Relaxed structures: P-62m Pd2Si(0001) on P63cm GdInO3(11-20)

4 cells of Pd2Si(0001) on 1 of GdInO3(11-20), with [10-10] along [1-100]; the film is strained by −2.2% and −4.9% in the plane and +6.0% along its normal. The learned potential PET-MAD placed the film on the substrate, for up to three pairs of terminations. DFT then relaxed up to 6 Å on each side of the interface, with the rest of the substrate held and the rest of the film rigid, and the same atoms of each slab alone.

The interface (36 Gd, 36 In, 108 O, 96 Pd and 48 Si atoms), relaxed in r2SCAN+rVV10:
324
Lattice="10.9525 0 0 0 12.2973 0 0 0 46.08" pbc="T T F"
O 0.003 7.527 6.684
O 3.524 11.443 6.827
O 7.435 11.443 6.83
O 3.769 7.412 6.867
O 7.191 7.411 6.867
In 3.654 9.431 6.943
In 7.307 9.431 6.946
In 0.005 9.548 6.938
O 0.003 11.552 6.974
Gd 1.866 0.413 7.932
Gd 9.09 0.413 7.932
O 1.835 2.772 7.868
O 9.123 2.772 7.869
O 5.478 3.892 7.902
Gd 5.479 6.188 7.902
Gd 1.792 6.724 7.931
Gd 9.167 6.723 7.932
O 1.825 9.138 7.969
O 9.137 9.137 7.97
O 5.479 9.775 7.976
Gd 5.478 12.138 7.979
O 0.003 5.42 8.64
In 0.002 3.266 8.739
In 3.65 3.323 8.746
In 7.306 3.324 8.745
O 3.878 1.168 8.788
O 7.076 1.169 8.787
O 3.415 5.459 8.918
O 7.542 5.459 8.918
O 0.002 1.105 9.051
O 5.477 7.318 9.787
O 2.017 11.567 9.872
O 8.938 11.568 9.871
In 5.478 9.425 10.032
In 1.832 9.492 10.021
In 9.124 9.492 10.021
O 1.647 7.374 10.053
O 9.309 7.374 10.054
O 5.479 11.514 10.159
O 3.65 2.997 10.929
O 7.303 2.997 10.929
O 0 3.683 10.919
Gd 0.001 0.019 10.978
Gd 3.659 0.497 10.977
Gd 7.295 0.497 10.977
Gd 0.001 6.076 10.969
Gd 3.638 6.527 10.972
Gd 7.316 6.528 10.971
O 3.647 9.078 10.982
O 7.309 9.077 10.982
O 0.001 9.889 10.98
O 5.476 5.388 11.815
O 1.672 1.216 11.911
O 9.28 1.216 11.911
In 1.826 3.312 12
In 5.476 3.312 11.998
In 9.126 3.312 12
O 1.984 5.388 12.091
O 8.968 5.388 12.091
O 5.476 1.216 12.176
O 0 7.364 12.876
O 3.492 11.536 12.961
O 7.461 11.536 12.961
O 3.804 7.364 13.141
O 7.149 7.364 13.141
In 0 9.46 13.054
In 3.65 9.46 13.052
In 7.303 9.46 13.052
O 0 11.536 13.236
Gd 1.825 0.435 14.107
Gd 9.127 0.435 14.107
O 1.825 2.973 14.107
O 9.127 2.973 14.107
O 5.476 3.688 14.107
Gd 5.476 6.125 14.107
Gd 1.825 6.583 14.107
Gd 9.127 6.583 14.107
O 1.825 9.122 14.107
O 9.127 9.122 14.107
O 5.476 9.837 14.107
Gd 5.476 12.274 14.107
O 0 5.388 14.977
O 3.804 1.216 15.072
O 7.149 1.216 15.072
In 0 3.312 15.16
In 3.65 3.312 15.161
In 7.303 3.312 15.161
O 0 1.216 15.337
O 3.492 5.388 15.252
O 7.461 5.388 15.252
O 5.476 7.364 16.038
O 1.984 11.536 16.123
O 8.968 11.536 16.123
In 1.826 9.46 16.214
In 5.476 9.46 16.216
In 9.126 9.46 16.214
O 1.672 7.364 16.303
O 9.28 7.364 16.303
O 5.476 11.536 16.398
Gd 3.651 0.435 17.268
Gd 7.302 0.435 17.268
O 3.651 2.973 17.268
O 7.302 2.973 17.268
O 0 3.688 17.268
Gd 0 6.125 17.268
Gd 3.651 6.583 17.268
Gd 7.302 6.583 17.268
O 3.651 9.122 17.268
O 7.302 9.122 17.268
O 0 9.837 17.268
Gd 0 12.274 17.268
O 5.476 5.388 18.139
O 1.672 1.216 18.234
O 9.28 1.216 18.234
In 1.826 3.312 18.323
In 5.476 3.312 18.321
In 9.126 3.312 18.323
O 1.984 5.388 18.414
O 8.968 5.388 18.414
O 5.476 1.216 18.499
O 0 7.364 19.2
O 3.492 11.536 19.285
O 7.461 11.536 19.285
In 0 9.46 19.377
In 3.65 9.46 19.376
In 7.303 9.46 19.376
O 3.804 7.364 19.465
O 7.149 7.364 19.465
O 0.004 11.539 19.543
Gd 1.832 0.41 20.414
Gd 9.126 0.411 20.398
O 1.843 2.947 20.438
O 9.131 2.944 20.422
O 5.481 3.684 20.43
Gd 5.474 6.126 20.417
Gd 1.831 6.618 20.41
Gd 9.129 6.621 20.406
O 1.829 9.145 20.439
O 9.123 9.171 20.439
Gd 5.472 12.238 20.393
O 5.474 9.844 20.455
O 0.003 5.356 21.292
O 3.809 1.207 21.402
O 7.138 1.198 21.358
In 0.005 3.264 21.459
In 3.669 3.319 21.506
In 7.314 3.321 21.468
O 3.491 5.397 21.587
O 7.467 5.407 21.563
O 10.944 1.15 21.678
O 5.474 7.402 22.275
O 2.061 11.534 22.432
O 8.921 11.581 22.457
O 1.633 7.35 22.571
O 9.341 7.394 22.559
In 1.849 9.44 22.624
In 5.433 9.467 22.639
In 9.154 9.476 22.606
O 5.487 11.562 22.705
Gd 3.655 0.438 23.511
Gd 7.28 0.414 23.46
O 7.339 2.815 23.522
O 10.929 3.569 23.54
Gd 0.021 6.051 23.46
Gd 3.632 6.644 23.532
Gd 7.319 6.687 23.477
O 0.022 9.919 23.506
Gd 0.032 12.174 23.528
O 3.807 2.865 23.591
O 7.305 9.11 23.62
O 3.641 9.019 23.658
O 5.507 5.507 24.254
O 8.958 5.451 24.393
O 1.684 1.078 24.456
O 2.002 5.352 24.498
In 1.857 3.244 24.667
In 9.109 3.418 24.697
In 5.557 3.495 24.692
O 9.131 0.665 24.975
O 5.536 0.764 25.058
Pd 7.321 8.907 25.839
Pd 3.295 8.678 26.371
Pd 1.832 0.072 26.458
Si 9.071 1.39 26.524
Pd 0.4 8.699 26.485
Pd 5.932 11.29 26.502
Pd 8.734 11.251 26.517
Si 5.562 1.433 26.617
Pd 5.826 5.589 26.623
Pd 8.761 5.609 26.63
Pd 1.833 6.219 26.573
Pd 0.245 2.554 26.736
Pd 7.324 3.071 26.727
Pd 3.406 2.55 26.786
Si 5.469 7.914 26.776
Si 9.177 7.909 26.776
Si 3.65 10.924 26.813
Si 0.053 10.919 26.987
Si 10.938 4.823 27.139
Si 3.665 4.818 27.226
Pd 7.342 0.891 28.303
Pd 7.302 7.344 28.313
Si 1.849 7.882 28.319
Pd 4.046 0.409 28.383
Pd 10.532 0.482 28.389
Si 1.82 1.613 28.385
Si 7.316 4.839 28.43
Pd 4.056 6.82 28.445
Pd 1.924 10.3 28.376
Si 7.305 10.773 28.389
Pd 1.798 4.096 28.527
Pd 10.582 6.771 28.466
Pd 5.133 9.635 28.46
Pd 9.453 9.593 28.493
Pd 5.221 3.531 28.582
Pd 9.437 3.581 28.6
Pd 1.824 0.08 30.255
Pd 0.408 2.482 30.303
Pd 3.263 2.48 30.289
Pd 7.316 3.158 30.307
Pd 5.894 5.634 30.274
Pd 8.716 5.644 30.299
Pd 1.843 6.25 30.255
Pd 0.453 8.689 30.276
Pd 3.229 8.682 30.305
Pd 7.302 9.294 30.306
Pd 5.895 11.718 30.271
Pd 8.73 11.711 30.284
Si 5.484 1.701 30.368
Si 9.138 1.7 30.361
Si 3.682 4.786 30.399
Si 10.936 4.798 30.402
Si 5.437 7.903 30.432
Si 9.185 7.906 30.432
Si 3.683 10.957 30.407
Si 10.935 10.955 30.416
Pd 4.009 0.467 32.146
Pd 10.614 0.482 32.147
Pd 7.292 1.088 32.147
Si 1.837 1.708 32.147
Pd 9.485 3.541 32.146
Pd 5.137 3.557 32.147
Pd 1.816 4.163 32.147
Si 7.313 4.782 32.147
Pd 4.009 6.615 32.146
Pd 10.614 6.631 32.147
Pd 7.292 7.237 32.147
Si 1.837 7.857 32.147
Pd 5.137 9.705 32.147
Pd 9.485 9.689 32.146
Pd 1.816 10.311 32.147
Si 7.313 10.931 32.147
Pd 1.833 0.101 33.997
Si 5.467 1.729 33.999
Si 9.153 1.73 33.997
Pd 0.414 2.512 33.998
Pd 3.257 2.518 33.996
Pd 7.309 3.176 33.997
Si 3.677 4.804 33.997
Si 10.943 4.803 33.999
Pd 5.891 5.586 33.998
Pd 8.734 5.592 33.996
Pd 1.833 6.25 33.997
Si 5.467 7.877 33.999
Si 9.153 7.878 33.997
Pd 0.414 8.661 33.998
Pd 3.257 8.666 33.996
Pd 7.309 9.324 33.997
Si 3.677 10.953 33.997
Si 10.943 10.952 33.999
Pd 5.891 11.735 33.998
Pd 8.734 11.741 33.996
Pd 4.01 0.46 35.816
Pd 10.611 0.463 35.819
Pd 7.302 1.097 35.812
Si 1.836 1.712 35.824
Pd 5.134 3.538 35.819
Pd 9.486 3.535 35.816
Pd 1.826 4.172 35.812
Si 7.312 4.786 35.824
Pd 4.01 6.609 35.816
Pd 10.611 6.612 35.819
Pd 7.302 7.246 35.812
Si 1.836 7.861 35.824
Pd 5.134 9.686 35.819
Pd 9.486 9.683 35.816
Pd 1.826 10.32 35.812
Si 7.312 10.935 35.824
Pd 1.839 0.103 37.641
Pd 0.406 2.527 37.641
Pd 3.263 2.528 37.642
Pd 7.316 3.178 37.641
Pd 5.882 5.601 37.641
Pd 8.739 5.602 37.642
Pd 1.839 6.252 37.641
Pd 0.406 8.676 37.641
Pd 3.263 8.677 37.642
Pd 7.316 9.326 37.641
Pd 5.882 11.75 37.641
Pd 8.739 11.751 37.642
Si 5.472 1.738 37.846
Si 10.949 4.812 37.846
Si 5.472 7.887 37.846
Si 10.949 10.961 37.846
Si 9.154 1.735 37.855
Si 3.677 4.809 37.855
Si 9.154 7.884 37.855
Si 3.677 10.958 37.855
Pd 3.959 0.527 39.419
Pd 10.67 0.523 39.415
Pd 7.309 1.04 39.41
Pd 5.193 3.597 39.415
Pd 9.435 3.601 39.419
Pd 1.832 4.114 39.41
Pd 3.959 6.676 39.419
Pd 10.67 6.671 39.415
Pd 7.309 7.188 39.41
Pd 5.193 9.746 39.415
Pd 9.435 9.75 39.419
Pd 1.832 10.263 39.41
Si 1.837 1.706 39.545
Si 7.313 4.78 39.545
Si 1.837 7.855 39.545
Si 7.313 10.929 39.545

The strained slab of P-62m Pd2Si(0001) alone (96 Pd and 48 Si atoms), relaxed in r2SCAN+rVV10:
144
Lattice="10.9525 0 0 0 12.2973 0 0 0 26.88" pbc="T T F"
Pd 1.827 0.071 6.97
Pd 0.372 2.53 6.984
Pd 3.299 2.523 6.99
Pd 7.304 3.145 6.977
Pd 5.848 5.608 6.99
Pd 8.774 5.598 6.978
Pd 1.831 6.22 6.972
Pd 0.375 8.679 6.985
Pd 3.302 8.671 6.985
Pd 7.305 9.294 6.975
Pd 8.777 11.748 6.986
Pd 5.85 11.755 6.984
Si 9.143 1.729 7.22
Si 0 4.802 7.241
Si 3.665 4.801 7.22
Si 9.146 7.875 7.208
Si 3.666 10.95 7.201
Si 5.476 1.725 7.265
Si 5.479 7.876 7.268
Si 0.002 10.948 7.255
Pd 3.982 0.475 8.835
Pd 10.62 0.503 8.836
Pd 7.326 1.079 8.811
Si 1.832 1.709 8.77
Pd 5.143 3.583 8.838
Pd 9.468 3.567 8.834
Pd 1.838 4.154 8.808
Si 7.313 4.787 8.77
Pd 3.985 6.632 8.837
Pd 10.619 6.651 8.833
Pd 7.335 7.229 8.809
Si 1.833 7.859 8.77
Pd 5.138 9.737 8.836
Pd 9.462 9.705 8.834
Pd 1.853 10.303 8.807
Si 7.31 10.934 8.769
Pd 5.891 5.613 10.65
Pd 0.413 8.685 10.649
Pd 1.829 0.114 10.653
Pd 0.413 2.535 10.652
Pd 3.255 2.531 10.655
Pd 7.308 3.189 10.65
Pd 8.732 5.606 10.66
Pd 1.83 6.263 10.652
Pd 3.255 8.68 10.658
Pd 7.305 9.337 10.65
Pd 5.891 11.761 10.652
Pd 8.732 11.754 10.657
Si 5.465 1.747 10.769
Si 9.151 1.744 10.772
Si 3.675 4.818 10.77
Si 10.941 4.82 10.767
Si 5.464 7.896 10.77
Si 9.151 7.893 10.771
Si 3.675 10.967 10.771
Si 10.941 10.968 10.768
Pd 4.007 0.488 12.513
Pd 10.612 0.503 12.514
Pd 7.29 1.11 12.514
Si 1.835 1.729 12.514
Pd 5.136 3.578 12.514
Pd 9.483 3.562 12.513
Pd 1.814 4.184 12.514
Si 7.311 4.803 12.514
Pd 4.007 6.636 12.513
Pd 10.612 6.652 12.514
Pd 7.29 7.258 12.514
Si 1.835 7.878 12.514
Pd 5.136 9.726 12.514
Pd 9.483 9.711 12.513
Pd 1.814 10.332 12.514
Si 7.311 10.952 12.514
Pd 1.832 0.123 14.364
Si 5.466 1.75 14.366
Si 9.151 1.751 14.364
Pd 0.413 2.533 14.365
Pd 3.256 2.539 14.364
Pd 7.308 3.197 14.364
Si 3.675 4.825 14.364
Si 10.942 4.824 14.366
Pd 5.889 5.608 14.365
Pd 8.732 5.613 14.364
Pd 1.832 6.271 14.364
Si 5.466 7.899 14.366
Si 9.151 7.899 14.364
Pd 0.413 8.682 14.365
Pd 3.256 8.688 14.364
Pd 7.308 9.346 14.364
Si 3.675 10.974 14.364
Si 10.942 10.973 14.366
Pd 5.889 11.756 14.365
Pd 8.732 11.762 14.364
Pd 4.008 0.481 16.184
Pd 10.609 0.484 16.187
Pd 7.3 1.119 16.179
Si 1.834 1.733 16.191
Pd 5.133 3.559 16.187
Pd 9.484 3.556 16.184
Pd 1.824 4.193 16.179
Si 7.311 4.808 16.191
Pd 4.008 6.63 16.184
Pd 10.609 6.633 16.187
Pd 7.3 7.267 16.179
Si 1.834 7.882 16.191
Pd 5.133 9.707 16.187
Pd 9.484 9.704 16.184
Pd 1.824 10.341 16.179
Si 7.311 10.956 16.191
Pd 1.838 0.125 18.008
Pd 0.404 2.548 18.008
Pd 3.262 2.549 18.009
Pd 7.314 3.199 18.008
Pd 5.88 5.623 18.008
Pd 8.738 5.624 18.009
Pd 1.838 6.273 18.008
Pd 0.404 8.697 18.008
Pd 3.262 8.698 18.009
Pd 7.314 9.348 18.008
Pd 5.88 11.771 18.008
Pd 8.738 11.772 18.009
Si 5.471 1.759 18.213
Si 9.152 1.756 18.223
Si 3.676 4.831 18.223
Si 10.947 4.833 18.213
Si 5.471 7.908 18.213
Si 9.152 7.905 18.223
Si 3.676 10.979 18.223
Si 10.947 10.982 18.213
Pd 3.957 0.548 19.787
Pd 10.668 0.544 19.783
Pd 7.307 1.061 19.778
Pd 5.192 3.618 19.783
Pd 9.434 3.622 19.787
Pd 1.831 4.135 19.778
Pd 3.957 6.697 19.787
Pd 10.668 6.693 19.783
Pd 7.307 7.21 19.778
Pd 5.192 9.767 19.783
Pd 9.434 9.771 19.787
Pd 1.831 10.284 19.778
Si 1.835 1.727 19.912
Si 7.311 4.802 19.912
Si 1.835 7.876 19.912
Si 7.311 10.95 19.912

The interface (36 Gd, 36 In, 108 O, 96 Pd and 48 Si atoms), relaxed in r2SCAN+rVV10:
324
Lattice="10.9525 0 0 0 12.2973 0 0 0 46.08" pbc="T T F"
O 0.003 7.527 6.73
O 3.769 7.412 6.914
O 7.191 7.411 6.913
O 3.524 11.443 6.873
O 7.435 11.443 6.876
In 3.654 9.431 6.99
In 7.307 9.431 6.992
In 0.005 9.548 6.984
O 0.003 11.552 7.02
O 1.835 2.772 7.914
O 9.123 2.772 7.916
O 5.478 3.892 7.948
Gd 5.479 6.188 7.948
Gd 1.866 0.413 7.979
Gd 9.09 0.413 7.979
Gd 1.792 6.724 7.978
Gd 9.167 6.723 7.978
O 1.825 9.138 8.015
O 9.137 9.137 8.016
O 5.479 9.775 8.022
Gd 5.478 12.138 8.026
O 0.003 5.42 8.686
O 3.878 1.168 8.834
O 7.076 1.169 8.833
In 0.002 3.266 8.786
In 3.65 3.323 8.792
In 7.306 3.324 8.792
O 3.415 5.459 8.965
O 7.542 5.459 8.964
O 0.002 1.105 9.097
O 5.477 7.318 9.834
O 2.017 11.567 9.919
O 8.938 11.568 9.918
O 1.647 7.374 10.099
O 9.309 7.374 10.1
In 5.478 9.425 10.078
In 1.832 9.492 10.068
In 9.124 9.492 10.068
O 5.479 11.514 10.205
Gd 0.001 0.019 11.025
Gd 3.659 0.497 11.023
Gd 7.295 0.497 11.023
O 3.65 2.997 10.976
O 7.303 2.997 10.976
O 0 3.683 10.966
Gd 0.001 6.076 11.015
Gd 3.638 6.527 11.018
Gd 7.316 6.528 11.018
O 3.647 9.078 11.029
O 7.309 9.077 11.028
O 0.001 9.889 11.026
O 5.476 5.388 11.862
O 1.672 1.216 11.957
O 9.28 1.216 11.957
In 1.826 3.312 12.046
In 5.476 3.312 12.044
In 9.126 3.312 12.046
O 1.984 5.388 12.137
O 8.968 5.388 12.137
O 5.476 1.216 12.222
O 0 7.364 12.923
O 3.492 11.536 13.007
O 7.461 11.536 13.007
In 0 9.46 13.1
In 3.65 9.46 13.099
In 7.303 9.46 13.099
O 3.804 7.364 13.188
O 7.149 7.364 13.188
O 0 11.536 13.283
Gd 1.825 0.435 14.153
Gd 9.127 0.435 14.153
O 1.825 2.973 14.153
O 9.127 2.973 14.153
O 5.476 3.688 14.153
Gd 5.476 6.125 14.153
Gd 1.825 6.583 14.153
Gd 9.127 6.583 14.153
O 1.825 9.122 14.153
O 9.127 9.122 14.153
O 5.476 9.837 14.153
Gd 5.476 12.274 14.153
O 0 5.388 15.023
O 3.804 1.216 15.119
O 7.149 1.216 15.119
In 0 3.312 15.206
In 3.65 3.312 15.208
In 7.303 3.312 15.208
O 3.492 5.388 15.299
O 7.461 5.388 15.299
O 0 1.216 15.384
O 5.476 7.364 16.084
O 1.984 11.536 16.169
O 8.968 11.536 16.169
O 1.672 7.364 16.349
O 9.28 7.364 16.349
In 1.826 9.46 16.261
In 5.476 9.46 16.262
In 9.126 9.46 16.261
O 5.476 11.536 16.445
Gd 3.651 0.435 17.315
Gd 7.302 0.435 17.315
O 3.651 2.973 17.315
O 7.302 2.973 17.315
O 0 3.688 17.315
Gd 0 6.125 17.315
Gd 3.651 6.583 17.315
Gd 7.302 6.583 17.315
O 3.651 9.122 17.315
O 7.302 9.122 17.315
O 0 9.837 17.315
Gd 0 12.274 17.315
O 5.476 5.388 18.185
O 1.672 1.216 18.28
O 9.28 1.216 18.28
In 1.826 3.312 18.369
In 5.476 3.312 18.368
In 9.126 3.312 18.369
O 5.476 1.216 18.545
O 1.984 5.388 18.461
O 8.968 5.388 18.461
O 0 7.364 19.246
O 3.492 11.536 19.331
O 7.461 11.536 19.331
In 0 9.46 19.424
In 3.65 9.46 19.422
In 7.303 9.46 19.422
O 3.804 7.364 19.511
O 7.149 7.364 19.511
O 10.95 11.539 19.595
Gd 9.123 0.42 20.45
Gd 5.466 6.115 20.443
Gd 1.826 6.626 20.44
Gd 5.476 12.238 20.444
Gd 1.825 0.421 20.452
O 1.806 2.96 20.474
O 9.126 2.97 20.473
O 5.463 3.683 20.486
Gd 9.118 6.61 20.462
O 9.127 9.095 20.508
O 1.831 9.157 20.495
O 5.477 9.837 20.485
O 3.809 1.23 21.419
O 7.145 1.216 21.414
O 0.005 5.386 21.356
In 3.62 3.34 21.544
In 7.304 3.327 21.535
In 10.94 3.293 21.524
O 3.473 5.417 21.597
O 7.444 5.411 21.618
O 0.001 1.184 21.739
O 5.447 7.394 22.298
O 8.928 11.497 22.422
O 2.014 11.558 22.483
O 1.593 7.382 22.602
O 9.262 7.28 22.708
In 9.087 9.408 22.685
In 1.829 9.469 22.681
In 5.472 9.473 22.675
O 5.455 11.547 22.724
Gd 3.673 0.467 23.515
Gd 7.306 0.451 23.521
Gd 0.032 6.126 23.516
Gd 3.632 6.665 23.532
Gd 7.201 6.666 23.523
Gd 10.905 12.118 23.533
O 3.484 2.898 23.613
O 7.396 2.912 23.594
O 10.87 3.707 23.606
O 10.925 9.843 23.588
O 3.656 9.047 23.696
O 7.272 9.008 23.67
O 5.384 5.382 24.274
O 1.989 5.526 24.483
O 9.294 0.937 24.598
O 5.474 1.223 24.603
In 9.192 3.051 24.792
In 5.502 3.348 24.759
In 1.81 3.515 24.777
O 1.749 0.822 24.927
O 8.437 5.305 25.002
Pd 3.88 8.824 26.098
Pd 5.532 6.35 26.349
Pd 5.436 0.094 26.422
Si 7.589 5.043 26.433
Pd 1.399 11.319 26.398
Si 1.792 1.475 26.491
Pd 7.348 8.666 26.493
Pd 10.621 9.04 26.517
Si 7.379 11.02 26.536
Si 1.741 7.914 26.555
Pd 9.48 12.108 26.572
Pd 9.854 6.188 26.735
Pd 7.348 2.598 26.762
Pd 3.825 2.934 26.844
Pd 10.878 3.088 26.838
Pd 1.74 5.484 26.798
Si 3.686 10.961 27.015
Si 5.577 7.968 28.123
Pd 5.669 10.303 28.206
Pd 3.279 0.635 28.268
Si 9.221 1.777 28.306
Pd 5.864 4.158 28.322
Pd 7.426 6.504 28.341
Pd 3.385 7.173 28.289
Si 9.227 7.96 28.267
Pd 2.112 9.669 28.349
Si 0.017 10.861 28.324
Pd 7.344 0.35 28.42
Pd 0.445 0.871 28.387
Si 5.433 1.768 28.361
Pd 8.841 4.133 28.422
Si 3.672 4.88 28.395
Pd 8.722 10.204 28.401
Pd 1.89 3.34 28.643
Si 0.107 4.925 28.581
Pd 0.54 7.257 28.573
Si 1.917 1.653 30.225
Pd 7.35 2.47 30.207
Pd 4.116 2.89 30.202
Pd 10.624 2.945 30.248
Si 7.327 4.904 30.199
Pd 5.216 6.183 30.203
Si 2.02 8.05 30.222
Pd 7.161 8.606 30.15
Pd 10.714 9.277 30.233
Si 7.278 11.017 30.204
Pd 9.49 12.267 30.247
Pd 5.212 0.058 30.256
Pd 2.006 5.559 30.255
Pd 9.499 6.194 30.252
Pd 4.164 9.129 30.259
Pd 1.74 11.575 30.283
Pd 7.36 0.339 32.076
Pd 0.465 1.003 32.077
Pd 3.308 0.997 32.075
Si 5.518 1.786 32.078
Si 9.204 1.786 32.076
Pd 1.884 3.414 32.076
Pd 5.941 4.077 32.077
Pd 8.784 4.072 32.075
Si 0.042 4.861 32.078
Si 3.727 4.86 32.076
Pd 7.36 6.488 32.076
Pd 3.308 7.146 32.075
Pd 0.465 7.152 32.077
Si 5.518 7.935 32.078
Si 9.204 7.934 32.076
Pd 1.884 9.562 32.076
Pd 5.941 10.226 32.077
Pd 8.784 10.22 32.075
Si 0.042 11.009 32.078
Si 3.727 11.009 32.076
Si 1.887 1.807 33.926
Pd 7.343 2.427 33.926
Pd 4.059 3.049 33.925
Pd 10.664 3.033 33.926
Si 7.364 4.882 33.926
Pd 1.867 5.501 33.926
Pd 5.188 6.107 33.926
Pd 9.536 6.123 33.925
Si 1.887 7.956 33.926
Pd 7.343 8.575 33.926
Pd 4.059 9.197 33.925
Pd 10.664 9.182 33.926
Si 7.364 11.03 33.926
Pd 1.867 11.65 33.926
Pd 5.188 12.256 33.926
Pd 9.536 12.272 33.925
Si 5.52 1.785 35.709
Si 9.206 1.789 35.707
Si 0.044 4.86 35.709
Si 3.729 4.864 35.707
Si 5.52 7.934 35.709
Si 9.206 7.938 35.707
Si 0.044 11.008 35.709
Si 3.729 11.012 35.707
Pd 7.364 0.341 35.774
Pd 0.467 1.001 35.775
Pd 3.305 1.002 35.767
Pd 1.888 3.415 35.774
Pd 5.943 4.076 35.775
Pd 8.781 4.077 35.767
Pd 7.364 6.489 35.774
Pd 0.467 7.15 35.775
Pd 3.305 7.151 35.767
Pd 1.888 9.564 35.774
Pd 5.943 10.224 35.775
Pd 8.781 10.225 35.767
Pd 7.364 2.459 37.612
Pd 4.04 3.035 37.597
Pd 10.68 3.031 37.593
Pd 1.887 5.534 37.612
Pd 5.203 6.105 37.593
Pd 9.517 6.109 37.597
Pd 7.364 8.608 37.612
Pd 4.04 9.184 37.597
Pd 10.68 9.179 37.593
Pd 1.887 11.682 37.612
Pd 5.203 12.254 37.593
Pd 9.517 12.258 37.597
Si 1.886 1.823 37.676
Si 7.362 4.898 37.676
Si 1.886 7.972 37.676
Si 7.362 11.046 37.676
Si 5.525 1.805 39.19
Si 9.197 1.807 39.199
Si 0.048 4.88 39.19
Si 3.721 4.881 39.199
Si 5.525 7.954 39.19
Si 9.197 7.956 39.199
Si 0.048 11.028 39.19
Si 3.721 11.03 39.199
Pd 7.359 0.391 39.464
Pd 0.428 1.006 39.458
Pd 3.34 1.008 39.461
Pd 1.883 3.465 39.464
Pd 5.905 4.081 39.458
Pd 8.817 4.082 39.461
Pd 7.359 6.539 39.464
Pd 0.428 7.155 39.458
Pd 3.34 7.157 39.461
Pd 1.883 9.614 39.464
Pd 5.905 10.229 39.458
Pd 8.817 10.231 39.461

The strained slab of P-62m Pd2Si(0001) alone (96 Pd and 48 Si atoms), relaxed in r2SCAN+rVV10:
144
Lattice="10.9525 0 0 0 12.2973 0 0 0 26.88" pbc="T T F"
Si 1.863 1.845 6.969
Si 7.339 4.92 6.969
Si 1.863 7.994 6.969
Si 7.339 11.068 6.969
Pd 7.34 2.509 7.086
Pd 3.985 3.033 7.087
Pd 10.694 3.035 7.088
Pd 1.863 5.583 7.086
Pd 5.218 6.109 7.088
Pd 9.461 6.107 7.087
Pd 7.34 8.657 7.086
Pd 3.985 9.181 7.087
Pd 10.694 9.183 7.088
Pd 1.863 11.731 7.086
Pd 5.218 12.258 7.088
Pd 9.461 12.256 7.087
Si 9.181 1.817 8.65
Si 3.704 4.891 8.65
Si 9.181 7.965 8.65
Si 3.704 11.04 8.65
Si 5.498 1.816 8.652
Si 0.022 4.891 8.652
Si 5.498 7.965 8.652
Si 0.022 11.039 8.652
Pd 7.34 0.379 8.859
Pd 0.429 1.024 8.865
Pd 3.297 1.024 8.867
Pd 1.864 3.453 8.859
Pd 5.905 4.098 8.865
Pd 8.773 4.098 8.867
Pd 7.34 6.527 8.859
Pd 0.429 7.173 8.865
Pd 3.297 7.172 8.867
Pd 1.864 9.602 8.859
Pd 5.905 10.247 8.865
Pd 8.773 10.247 8.867
Pd 5.182 0.027 10.699
Pd 9.496 0.029 10.701
Si 1.863 1.843 10.675
Pd 7.333 2.463 10.7
Pd 4.02 3.104 10.701
Pd 10.659 3.102 10.699
Si 7.339 4.917 10.675
Pd 1.857 5.537 10.7
Pd 5.182 6.176 10.699
Pd 9.496 6.178 10.701
Si 1.863 7.992 10.675
Pd 7.333 8.611 10.7
Pd 4.02 9.252 10.701
Pd 10.659 9.25 10.699
Si 7.339 11.066 10.675
Pd 1.857 11.686 10.7
Pd 7.338 0.379 12.52
Pd 0.443 1.043 12.521
Pd 3.286 1.037 12.519
Si 5.496 1.826 12.522
Si 9.181 1.825 12.52
Pd 1.862 3.453 12.52
Pd 5.919 4.117 12.521
Pd 8.762 4.111 12.519
Si 0.019 4.9 12.522
Si 3.705 4.899 12.52
Pd 7.338 6.528 12.52
Pd 0.443 7.191 12.521
Pd 3.286 7.186 12.519
Si 5.496 7.975 12.522
Si 9.181 7.974 12.52
Pd 1.862 9.602 12.52
Pd 5.919 10.266 12.521
Pd 8.762 10.26 12.519
Si 0.019 11.049 12.522
Si 3.705 11.048 12.52
Pd 9.513 0.014 14.37
Si 1.865 1.847 14.37
Pd 7.321 2.466 14.37
Pd 4.037 3.088 14.37
Pd 10.642 3.073 14.37
Si 7.341 4.921 14.37
Pd 1.844 5.541 14.37
Pd 5.166 6.147 14.37
Pd 9.513 6.162 14.37
Si 1.865 7.995 14.37
Pd 7.321 8.615 14.37
Pd 4.037 9.237 14.37
Pd 10.642 9.221 14.37
Si 7.341 11.07 14.37
Pd 1.844 11.689 14.37
Pd 5.166 12.296 14.37
Pd 7.342 0.38 16.218
Pd 0.445 1.041 16.22
Pd 3.283 1.042 16.212
Si 5.498 1.825 16.153
Si 9.183 1.829 16.151
Pd 1.865 3.455 16.218
Pd 5.921 4.115 16.22
Pd 8.759 4.116 16.212
Si 0.021 4.899 16.153
Si 3.707 4.903 16.151
Pd 7.342 6.529 16.218
Pd 0.445 7.19 16.22
Pd 3.283 7.19 16.212
Si 5.498 7.973 16.153
Si 9.183 7.977 16.151
Pd 1.865 9.603 16.218
Pd 5.921 10.264 16.22
Pd 8.759 10.265 16.212
Si 0.021 11.048 16.153
Si 3.707 11.052 16.151
Pd 9.494 0 18.041
Pd 4.018 3.075 18.041
Pd 10.657 3.07 18.038
Pd 5.181 6.145 18.038
Pd 9.494 6.149 18.041
Pd 4.018 9.223 18.041
Pd 10.657 9.219 18.038
Pd 5.181 12.293 18.038
Si 1.864 1.863 18.12
Pd 7.341 2.499 18.056
Si 7.34 4.937 18.12
Pd 1.865 5.573 18.056
Si 1.864 8.011 18.12
Pd 7.341 8.647 18.056
Si 7.34 11.086 18.12
Pd 1.865 11.722 18.056
Si 5.502 1.845 19.634
Si 9.175 1.847 19.644
Si 0.026 4.919 19.634
Si 3.699 4.921 19.644
Si 5.502 7.993 19.634
Si 9.175 7.995 19.644
Si 0.026 11.068 19.634
Si 3.699 11.07 19.644
Pd 7.337 0.43 19.908
Pd 0.406 1.046 19.902
Pd 3.318 1.048 19.905
Pd 1.861 3.505 19.908
Pd 5.883 4.12 19.902
Pd 8.794 4.122 19.905
Pd 7.337 6.579 19.908
Pd 0.406 7.194 19.902
Pd 3.318 7.196 19.905
Pd 1.861 9.653 19.908
Pd 5.883 10.269 19.902
Pd 8.794 10.271 19.905
